Relaxed surfaces of ZrAsTe (Immm)

Miller indices refer to the conventional cell with roughly a = 3.8 Å, b = 5.7 Å, c = 13.5 Å. A slab's termination, or an adsorbate's site, needn't be the most stable one. Unless it was free, the lattice is the bulk crystal's, which may come from another functional.

A (011) slab (6 As, 6 Te and 6 Zr atoms), relaxed in r2SCAN:
18
Lattice="3.7763 0 0 1.8881 7.2986 0 0 0 28.6156" pbc="T T F"
Te 3.776 4.664 7.365
As 3.776 0.666 7.86
Zr 1.888 2.731 8.522
Zr 3.776 6.795 9.628
As 3.776 1.527 10.159
Te 1.888 4.752 10.646
Te 3.776 6.999 12.733
As 3.776 2.873 13.173
Zr 1.888 4.906 13.67
Zr 1.888 1.792 14.945
As 3.776 3.824 15.443
Te 1.888 6.998 15.882
Te 1.888 1.946 17.97
As 3.776 5.171 18.456
Zr 1.888 7.201 18.988
Zr 1.888 3.967 20.094
As 3.776 6.032 20.756
Te 3.776 2.034 21.251

A (010) slab (10 As, 10 Te and 10 Zr atoms), relaxed in r2SCAN with the first 8 atoms held:
30
Lattice="3.7763 0 0 0 13.4346 0 0 0 28.887" pbc="T T F"
As 1.888 6.717 12.824
As 0 0 13.209
Zr 1.888 1.68 14.444
Te 0 3.973 14.444
Te 0 9.462 14.444
Zr 1.888 11.755 14.444
As 0 0 15.678
As 1.888 6.717 16.063
As 0 0 7.609
Te 0 3.919 8.605
Te 0 9.515 8.605
Zr 1.888 1.702 8.936
Zr 1.888 11.733 8.936
As 0 0 10.069
As 1.888 6.717 10.344
Zr 0 5.02 11.544
Zr 0 8.415 11.544
Te 1.888 2.756 11.656
Te 1.888 10.679 11.656
Te 1.888 2.756 17.231
Te 1.888 10.679 17.231
Zr 0 5.02 17.343
Zr 0 8.415 17.343
As 1.888 6.717 18.543
As 0 0 18.818
Zr 1.888 1.702 19.951
Zr 1.888 11.733 19.951
Te 0 3.919 20.282
Te 0 9.515 20.282
As 0 0 21.278
